Relaxed structures from a DFT study of the etch step *InF + F2(g) → *InF-F + F (on 1 P) (F2 splitting its F-F bond; once the site has reacted with 1 F2) on bare InP(110)

They can include metastable forms and reference structures, such as a clean host or a free molecule. Learned potentials proposed many of the starting structures, and made any amorphous part.

A slab (F2In30P30), relaxed in r2SCAN+rVV10 with the first 24 atoms held:
62
Lattice="12.4857 0 0 0 11.7716 0 0 0 22.5" pbc="T T F"
P 2.082 1.655 6
P 6.243 1.657 6.001
P 10.404 1.655 6
P 2.081 7.543 6.002
P 6.243 7.545 6.001
P 10.405 7.543 6.002
In 0 0.414 6.651
In 4.163 0.413 6.651
In 8.323 0.413 6.651
In 0 6.3 6.651
In 4.162 6.301 6.651
In 8.323 6.301 6.651
In 2.083 2.927 8.23
In 6.243 2.928 8.231
In 10.403 2.927 8.23
In 2.08 8.813 8.234
In 6.243 8.815 8.232
In 10.406 8.813 8.234
P 0 4.403 8.308
P 4.162 4.407 8.311
P 8.323 4.407 8.311
P 0 10.293 8.313
P 4.161 10.292 8.313
P 8.325 10.292 8.313
P 6.238 1.47 10.348
In 0.007 0.002 10.403
In 8.342 0.007 10.383
P 2.078 1.512 10.39
P 10.412 1.506 10.394
In 0.005 5.879 10.395
In 4.155 5.904 10.395
In 8.324 5.904 10.393
P 2.072 7.397 10.392
P 6.242 7.403 10.401
P 10.415 7.387 10.384
In 4.135 11.77 10.401
In 6.224 2.979 12.394
P 8.327 10.261 12.442
In 10.415 2.933 12.543
P 0.021 4.386 12.469
P 4.145 4.425 12.491
P 8.328 4.404 12.474
In 10.43 8.797 12.542
P 0.009 10.306 12.497
P 4.158 10.328 12.473
In 2.103 2.88 12.575
In 2.102 8.816 12.553
In 6.202 8.815 12.577
In 8.513 0.321 14.124
In 0.014 6.291 14.121
In 8.312 6.311 14.128
In 0.023 0.423 14.179
In 4.162 6.33 14.166
P 6.205 1.378 14.429
In 3.912 0.052 14.527
P 2.051 1.71 14.836
P 10.435 1.698 14.82
P 10.411 7.528 14.766
P 2.069 7.556 14.79
P 6.252 7.557 14.808
F 6.318 2.408 15.674
F 4.155 10.557 16.025

A slab (F2In30P30), relaxed in r2SCAN+rVV10 with the first 24 atoms held:
62
Lattice="12.4857 0 0 0 11.7716 0 0 0 22.5" pbc="T T F"
P 2.082 1.655 6
P 6.243 1.657 6.001
P 10.404 1.655 6
P 2.081 7.543 6.002
P 6.243 7.545 6.001
P 10.405 7.543 6.002
In 0 0.414 6.651
In 4.163 0.413 6.651
In 8.323 0.413 6.651
In 0 6.3 6.651
In 4.162 6.301 6.651
In 8.323 6.301 6.651
In 2.083 2.927 8.23
In 6.243 2.928 8.231
In 10.403 2.927 8.23
In 2.08 8.813 8.234
In 6.243 8.815 8.232
In 10.406 8.813 8.234
P 0 4.403 8.308
P 4.162 4.407 8.311
P 8.323 4.407 8.311
P 0 10.293 8.313
P 4.161 10.292 8.313
P 8.325 10.292 8.313
In 4.155 0.02 10.394
In 8.322 0.01 10.406
P 2.074 1.508 10.38
P 6.242 1.514 10.39
P 10.416 1.49 10.379
In 0.006 5.884 10.396
In 4.14 5.9 10.38
In 8.344 5.899 10.377
P 2.072 7.402 10.406
P 6.245 7.366 10.369
P 10.415 7.399 10.399
In 0.01 11.762 10.41
P 8.317 4.345 12.407
P 4.158 4.386 12.442
In 6.204 8.922 12.394
In 10.43 2.891 12.537
P 0.019 4.388 12.466
In 10.412 8.838 12.543
P 0.013 10.303 12.516
P 8.329 10.315 12.515
P 4.149 10.367 12.471
In 2.095 2.854 12.579
In 6.213 2.852 12.601
In 2.12 8.85 12.555
In 8.571 6.148 14.088
In 3.915 6.187 14.149
In 0.017 6.277 14.121
In 0.038 0.443 14.195
In 8.297 0.457 14.195
P 6.259 7.255 14.424
In 4.17 0.185 14.513
P 2.109 1.674 14.813
P 6.226 1.677 14.826
P 10.412 1.671 14.784
P 2.027 7.602 14.842
P 10.449 7.565 14.811
F 6.34 8.195 15.719
F 4.202 10.44 15.81

A slab (F2In30P30), relaxed in r2SCAN+rVV10 with the first 24 atoms held:
62
Lattice="12.4857 0 0 0 11.7716 0 0 0 25" pbc="T T F"
P 2.082 1.655 6
P 6.243 1.657 6.001
P 10.404 1.655 6
P 2.081 7.543 6.002
P 6.243 7.545 6.001
P 10.405 7.543 6.002
In 0 0.414 6.651
In 4.163 0.413 6.651
In 8.323 0.413 6.651
In 0 6.3 6.651
In 4.162 6.301 6.651
In 8.323 6.301 6.651
In 2.083 2.927 8.23
In 6.243 2.928 8.231
In 10.403 2.927 8.23
In 2.08 8.813 8.234
In 6.243 8.815 8.232
In 10.406 8.813 8.234
P 0 4.403 8.308
P 4.162 4.407 8.311
P 8.323 4.407 8.311
P 0 10.293 8.313
P 4.161 10.292 8.313
P 8.325 10.292 8.313
P 6.24 1.469 10.349
In 0.007 0.001 10.404
In 4.136 -0.001 10.4
In 8.344 0.005 10.385
P 2.078 1.512 10.389
P 10.412 1.505 10.393
In 0.006 5.877 10.397
In 4.157 5.906 10.395
In 8.322 5.906 10.391
P 2.072 7.396 10.391
P 6.242 7.405 10.404
P 10.416 7.388 10.385
In 6.22 2.978 12.395
P 8.326 10.26 12.444
In 10.414 2.932 12.541
P 0.021 4.384 12.47
P 4.143 4.427 12.491
P 8.326 4.401 12.47
In 10.431 8.798 12.542
P 0.01 10.305 12.498
P 4.158 10.327 12.47
In 2.104 2.879 12.575
In 2.102 8.816 12.552
In 6.201 8.814 12.583
In 8.51 0.321 14.124
In 0.009 6.291 14.119
In 8.31 6.307 14.123
In 0.02 0.423 14.177
In 4.157 6.33 14.167
P 6.2 1.374 14.428
In 3.907 0.047 14.523
P 2.05 1.707 14.835
P 10.432 1.697 14.818
P 10.407 7.527 14.766
P 2.065 7.557 14.79
P 6.252 7.555 14.809
F 6.308 2.398 15.678
F 4.15 10.549 16.016

A slab (F4In30P30), relaxed in r2SCAN+rVV10 with the first 24 atoms held:
64
Lattice="12.4857 0 0 0 11.7716 0 0 0 25" pbc="T T F"
P 2.082 1.655 6
P 6.243 1.657 6.001
P 10.404 1.655 6
P 2.081 7.543 6.002
P 6.243 7.545 6.001
P 10.405 7.543 6.002
In 0 0.414 6.651
In 4.163 0.413 6.651
In 8.323 0.413 6.651
In 0 6.3 6.651
In 4.162 6.301 6.651
In 8.323 6.301 6.651
In 2.083 2.927 8.23
In 6.243 2.928 8.231
In 10.403 2.927 8.23
In 2.08 8.813 8.234
In 6.243 8.815 8.232
In 10.406 8.813 8.234
P 0 4.403 8.308
P 4.162 4.407 8.311
P 8.323 4.407 8.311
P 0 10.293 8.313
P 4.161 10.292 8.313
P 8.325 10.292 8.313
P 6.235 1.47 10.349
In 0.007 0.005 10.401
In 8.341 0.009 10.382
P 2.08 1.513 10.392
P 10.411 1.506 10.392
In 0.005 5.88 10.393
In 4.154 5.902 10.4
In 8.326 5.905 10.391
P 2.072 7.395 10.388
P 6.241 7.401 10.398
P 10.416 7.389 10.384
In 4.134 11.766 10.408
In 6.22 2.986 12.39
P 8.326 10.263 12.44
In 10.415 2.93 12.541
P 0.02 4.383 12.466
P 4.144 4.436 12.504
P 8.33 4.402 12.469
In 2.094 8.81 12.549
In 10.428 8.798 12.543
P 0.007 10.307 12.494
P 4.157 10.32 12.484
In 2.106 2.885 12.576
In 6.207 8.808 12.573
In 8.515 0.32 14.125
In 0.007 6.287 14.114
In 8.317 6.308 14.122
In 0.022 0.421 14.176
In 4.161 6.34 14.192
P 6.211 1.385 14.423
In 3.92 0.068 14.518
P 2.049 1.71 14.836
P 10.436 1.698 14.82
P 10.41 7.528 14.766
P 2.054 7.558 14.784
P 6.265 7.56 14.804
F 6.318 2.411 15.671
F 4.2 10.674 16.107
F 4.149 8.649 17.126
F 4.129 7.346 17.699

A slab (F4In30P30), relaxed in r2SCAN+rVV10 with the first 24 atoms held:
64
Lattice="12.4857 0 0 0 11.7716 0 0 0 25" pbc="T T F"
P 2.082 1.655 6
P 6.243 1.657 6.001
P 10.404 1.655 6
P 2.081 7.543 6.002
P 6.243 7.545 6.001
P 10.405 7.543 6.002
In 0 0.414 6.651
In 4.163 0.413 6.651
In 8.323 0.413 6.651
In 0 6.3 6.651
In 4.162 6.301 6.651
In 8.323 6.301 6.651
In 2.083 2.927 8.23
In 6.243 2.928 8.231
In 10.403 2.927 8.23
In 2.08 8.813 8.234
In 6.243 8.815 8.232
In 10.406 8.813 8.234
P 0 4.403 8.308
P 4.162 4.407 8.311
P 8.323 4.407 8.311
P 0 10.293 8.313
P 4.161 10.292 8.313
P 8.325 10.292 8.313
P 6.238 1.469 10.347
In 0.007 0.003 10.403
In 4.135 -0.001 10.399
In 8.342 0.007 10.383
P 2.078 1.513 10.39
P 10.412 1.507 10.394
In 0.005 5.88 10.394
In 4.154 5.904 10.396
In 8.324 5.904 10.393
P 2.072 7.398 10.392
P 6.241 7.403 10.402
P 10.415 7.387 10.385
In 6.224 2.978 12.392
P 8.327 10.26 12.442
In 10.413 2.934 12.544
P 0.019 4.387 12.47
P 4.144 4.424 12.491
P 8.327 4.405 12.474
In 10.429 8.796 12.544
P 0.009 10.306 12.497
P 4.158 10.328 12.471
In 2.099 2.882 12.576
In 2.101 8.816 12.555
In 6.202 8.814 12.577
In 8.515 0.318 14.128
In 0.013 6.291 14.123
In 8.311 6.311 14.131
In 0.021 0.423 14.177
In 4.162 6.327 14.168
P 6.211 1.381 14.429
In 3.917 0.071 14.51
P 2.048 1.71 14.839
P 10.435 1.698 14.821
P 10.41 7.529 14.769
P 2.07 7.555 14.79
P 6.25 7.558 14.809
F 6.322 2.412 15.668
F 4.158 10.504 15.977
F 4.493 0.494 17.292
F 4.658 1.706 18.051

A slab (F4In30P30), relaxed in r2SCAN+rVV10 with the first 24 atoms held:
64
Lattice="12.4857 0 0 0 11.7716 0 0 0 25" pbc="T T F"
P 2.082 1.655 6
P 6.243 1.657 6.001
P 10.404 1.655 6
P 2.081 7.543 6.002
P 6.243 7.545 6.001
P 10.405 7.543 6.002
In 0 0.414 6.651
In 4.163 0.413 6.651
In 8.323 0.413 6.651
In 0 6.3 6.651
In 4.162 6.301 6.651
In 8.323 6.301 6.651
In 2.083 2.927 8.23
In 6.243 2.928 8.231
In 10.403 2.927 8.23
In 2.08 8.813 8.234
In 6.243 8.815 8.232
In 10.406 8.813 8.234
P 0 4.403 8.308
P 4.162 4.407 8.311
P 8.323 4.407 8.311
P 0 10.293 8.313
P 4.161 10.292 8.313
P 8.325 10.292 8.313
P 6.25 1.457 10.336
In -0.001 0.01 10.406
In 4.135 0.008 10.401
P 2.075 1.521 10.396
P 10.404 1.506 10.383
In 4.176 5.902 10.387
In 8.327 5.902 10.395
In 12.466 5.879 10.388
P 2.073 7.362 10.368
P 6.247 7.411 10.416
P 10.407 7.4 10.406
In 8.35 11.759 10.403
In 6.243 2.951 12.387
P 0.024 4.355 12.447
P 4.129 4.368 12.448
In 2.058 8.927 12.387
P 8.341 4.392 12.464
P 8.335 10.28 12.497
P 4.158 10.351 12.485
P 12.481 10.383 12.502
In 10.421 2.869 12.567
In 6.204 8.844 12.582
In 10.466 8.84 12.559
In 2.077 2.785 12.65
In 4.395 6.188 14.135
In 12.244 6.168 14.137
In 8.323 6.286 14.12
In 8.534 0.356 14.196
P 6.198 1.38 14.437
P 2.076 7.272 14.431
In 3.896 0.053 14.582
In 12.481 0.206 14.566
P 10.446 1.742 14.845
P 6.294 7.581 14.845
P 10.355 7.582 14.832
P 2.041 1.684 14.905
F 6.287 2.449 15.653
F 2.084 8.196 15.728
F 12.285 10.44 15.814
F 4.324 10.411 15.9

A slab (F4In30P30), relaxed in r2SCAN+rVV10 with the first 24 atoms held:
64
Lattice="12.4857 0 0 0 11.7716 0 0 0 25" pbc="T T F"
P 2.082 1.655 6
P 6.243 1.657 6.001
P 10.404 1.655 6
P 2.081 7.543 6.002
P 6.243 7.545 6.001
P 10.405 7.543 6.002
In 0 0.414 6.651
In 4.163 0.413 6.651
In 8.323 0.413 6.651
In 0 6.3 6.651
In 4.162 6.301 6.651
In 8.323 6.301 6.651
In 2.083 2.927 8.23
In 6.243 2.928 8.231
In 10.403 2.927 8.23
In 2.08 8.813 8.234
In 6.243 8.815 8.232
In 10.406 8.813 8.234
P 0 4.403 8.308
P 4.162 4.407 8.311
P 8.323 4.407 8.311
P 0 10.293 8.313
P 4.161 10.292 8.313
P 8.325 10.292 8.313
P 2.085 1.455 10.348
P 6.246 1.468 10.342
In 8.358 0.003 10.391
P 10.413 1.512 10.406
In 0.001 5.857 10.422
In 8.35 5.914 10.379
In 4.119 5.957 10.356
P 2.044 7.436 10.417
P 6.246 7.385 10.384
P 10.43 7.389 10.381
In 4.169 11.741 10.446
In 12.47 11.759 10.401
In 6.176 3.129 12.253
P 4.061 4.471 12.426
P 8.336 10.268 12.418
In 2.067 2.881 12.451
P 12.448 4.336 12.509
P 8.344 4.42 12.453
In 10.414 8.793 12.543
P 0.013 10.285 12.487
In 10.352 2.836 12.628
In 2.127 8.831 12.616
In 6.259 8.78 12.56
P 4.219 10.323 12.57
In 0.004 6.277 14.129
In 8.306 6.296 14.142
In 12.351 0.337 14.218
In 4.151 6.311 14.155
In 8.276 0.142 14.33
P 6.249 1.73 14.35
P 2.218 1.299 14.5
P 2.062 7.526 14.818
P 6.235 7.52 14.802
P 10.405 7.522 14.768
In 4.646 11.551 14.791
P 10.306 1.573 14.902
F 6.746 10.747 15.29
F 6.39 2.774 15.579
F 2.089 2.382 15.705
F 3.892 10.777 16.418

A slab (F4In30P30), relaxed in r2SCAN+rVV10 with the first 24 atoms held:
64
Lattice="12.4857 0 0 0 11.7716 0 0 0 25" pbc="T T F"
P 2.082 1.655 6
P 6.243 1.657 6.001
P 10.404 1.655 6
P 2.081 7.543 6.002
P 6.243 7.545 6.001
P 10.405 7.543 6.002
In 0 0.414 6.651
In 4.163 0.413 6.651
In 8.323 0.413 6.651
In 0 6.3 6.651
In 4.162 6.301 6.651
In 8.323 6.301 6.651
In 2.083 2.927 8.23
In 6.243 2.928 8.231
In 10.403 2.927 8.23
In 2.08 8.813 8.234
In 6.243 8.815 8.232
In 10.406 8.813 8.234
P 0 4.403 8.308
P 4.162 4.407 8.311
P 8.323 4.407 8.311
P 0 10.293 8.313
P 4.161 10.292 8.313
P 8.325 10.292 8.313
P 6.244 1.448 10.33
In 12.464 0.028 10.379
P 2.077 1.506 10.38
P 10.385 1.511 10.392
In 4.19 5.939 10.359
In 8.325 5.878 10.414
In 12.472 5.899 10.372
P 2.076 7.385 10.398
P 6.265 7.43 10.426
P 10.397 7.393 10.396
In 4.136 11.758 10.429
In 8.338 11.75 10.403
In 6.279 2.874 12.427
P 0.024 4.344 12.401
P 4.216 4.38 12.381
P 12.442 10.361 12.449
P 8.365 4.361 12.495
In 10.409 8.837 12.533
In 2.056 8.949 12.456
P 8.304 10.291 12.506
In 10.447 2.833 12.611
In 2.148 2.873 12.556
In 6.174 8.862 12.602
P 4.135 10.389 12.564
In 4.414 6.149 14.111
In 12.257 6.135 14.098
In 8.31 6.279 14.124
In 8.464 0.385 14.209
In 0.206 0.308 14.347
P 2.088 7.21 14.439
P 6.118 1.343 14.494
P 10.372 7.56 14.799
In 3.582 11.703 14.753
P 10.518 1.598 14.868
P 2.075 1.936 14.858
P 6.284 7.568 14.854
F 1.612 10.61 15.1
F 6.279 2.472 15.659
F 2.104 7.996 15.825
F 4.494 10.583 16.094

A slab (F4In30P30), relaxed in r2SCAN+rVV10 with the first 24 atoms held:
64
Lattice="12.4857 0 0 0 11.7716 0 0 0 25" pbc="T T F"
P 2.082 1.655 6
P 6.243 1.657 6.001
P 10.404 1.655 6
P 2.081 7.543 6.002
P 6.243 7.545 6.001
P 10.405 7.543 6.002
In 0 0.414 6.651
In 4.163 0.413 6.651
In 8.323 0.413 6.651
In 0 6.3 6.651
In 4.162 6.301 6.651
In 8.323 6.301 6.651
In 2.083 2.927 8.23
In 6.243 2.928 8.231
In 10.403 2.927 8.23
In 2.08 8.813 8.234
In 6.243 8.815 8.232
In 10.406 8.813 8.234
P 0 4.403 8.308
P 4.162 4.407 8.311
P 8.323 4.407 8.311
P 0 10.293 8.313
P 4.161 10.292 8.313
P 8.325 10.292 8.313
P 6.232 1.453 10.344
P 2.067 1.495 10.364
P 10.408 1.503 10.392
In 0 5.89 10.389
In 4.152 5.94 10.356
In 8.348 5.89 10.394
P 2.066 7.411 10.41
P 6.258 7.398 10.394
P 10.411 7.401 10.401
In 4.121 11.753 10.434
In 8.343 11.768 10.401
In 12.474 11.765 10.399
P 8.374 4.316 12.434
P 0.032 4.386 12.449
P 4.207 4.396 12.381
In 2.133 2.885 12.512
In 6.252 2.87 12.455
In 10.428 8.845 12.544
In 6.162 8.932 12.455
P 8.317 10.3 12.506
P 12.477 10.35 12.49
In 10.49 2.834 12.604
In 2.057 8.851 12.578
P 4.096 10.387 12.575
In 3.904 6.137 14.13
In 8.569 6.157 14.09
In 0.028 6.253 14.129
In 8.462 0.399 14.208
In 0.2 0.332 14.374
P 6.244 7.218 14.437
P 6.114 1.342 14.52
P 2.083 1.966 14.824
P 10.461 7.558 14.804
In 3.56 11.711 14.778
P 10.509 1.617 14.871
P 2.041 7.56 14.852
F 1.572 10.698 15.251
F 6.291 2.463 15.69
F 6.315 8.12 15.758
F 4.508 10.573 16.076
